Relaxed surfaces of Hf3Pd3Al2 (C2/m)

Miller indices refer to the conventional cell with roughly a = 10.5 Å, b = 4.3 Å, c = 12.6 Å, beta = 96.0°. A slab's termination, or an adsorbate's site, needn't be the most stable one. Unless it was free, the lattice is the bulk crystal's, which may come from another functional.

A (001) slab (4 Al, 6 Hf and 6 Pd atoms), relaxed in r2SCAN:
16
Lattice="4.2725 0 0 -2.1363 5.0602 0 0 0 26.6409" pbc="T T F"
Pd 2.136 4.49 7.59
Al 0 3.191 7.924
Hf 2.136 1.025 8.466
Pd 0 1.597 9.9
Hf 2.136 3.877 10.085
Hf 2.136 0.809 11.782
Al 0 2.951 11.963
Pd 2.136 3.847 12.819
Pd 0 1.213 13.822
Al 2.136 2.109 14.678
Hf 0 4.251 14.859
Hf 0 1.183 16.556
Pd 2.136 3.463 16.741
Hf 0 4.035 18.175
Al 2.136 1.869 18.717
Pd 0 0.57 19.051

A (20-3) slab (16 Al, 24 Hf and 24 Pd atoms), relaxed in r2SCAN with the first 26 atoms held:
64
Lattice="4.2725 0 0 2.1363 19.3363 0 0 0 28.6331" pbc="T T F"
Al 4.273 16.89 11.872
Pd 4.273 9.423 12.128
Pd 2.136 0.088 12.167
Al 2.136 10.68 12.19
Pd 2.136 3.276 12.463
Pd 2.136 13.11 12.734
Al 2.136 5.706 13.007
Pd 2.136 16.298 13.03
Pd 4.273 6.962 13.069
Al 2.136 18.832 13.324
Hf 4.273 14.511 13.702
Hf 4.273 11.249 14.164
Hf 2.136 8.623 14.261
Hf 4.273 4.048 14.373
Hf 2.136 1.422 14.469
Hf 4.273 17.496 14.931
Al 2.136 13.175 15.309
Pd 2.136 5.708 15.564
Al 4.273 6.965 15.626
Pd 2.136 15.71 15.603
Pd 2.136 18.898 15.899
Pd 4.273 9.395 16.17
Al 4.273 1.991 16.443
Pd 2.136 3.248 16.505
Pd 4.273 12.583 16.466
Al 4.273 15.117 16.761
Hf 2.136 8.56 7.878
Hf 4.273 11.66 8.01
Al 4.273 1.292 8.605
Hf 2.136 5.543 8.597
Pd 4.273 3.795 8.731
Pd 4.273 7.101 8.704
Pd 2.136 13.19 8.745
Al 4.273 14.512 8.692
Pd 4.273 16.887 9.376
Pd 2.136 0.459 9.488
Pd 2.136 10.668 9.483
Al 4.273 9.395 9.715
Al 2.136 2.936 9.862
Hf 2.136 18.26 10.341
Hf 2.136 14.982 10.687
Hf 2.136 7.722 10.949
Hf 4.273 12.404 10.923
Hf 4.273 5.1 11.037
Hf 4.273 1.839 11.614
Hf 2.136 10.832 17.02
Hf 2.136 7.571 17.596
Hf 2.136 0.267 17.71
Hf 4.273 4.949 17.684
Hf 2.136 17.026 17.946
Hf 2.136 13.747 18.292
Al 4.273 9.735 18.771
Al 2.136 3.276 18.918
Pd 4.273 12.211 19.145
Pd 4.273 2.003 19.15
Pd 4.273 15.12 19.257
Pd 2.136 5.57 19.929
Pd 2.136 8.876 19.902
Al 4.273 17.496 19.941
Pd 2.136 18.818 19.889
Hf 4.273 7.128 20.036
Al 2.136 11.379 20.028
Hf 2.136 1.011 20.623
Hf 4.273 4.111 20.756
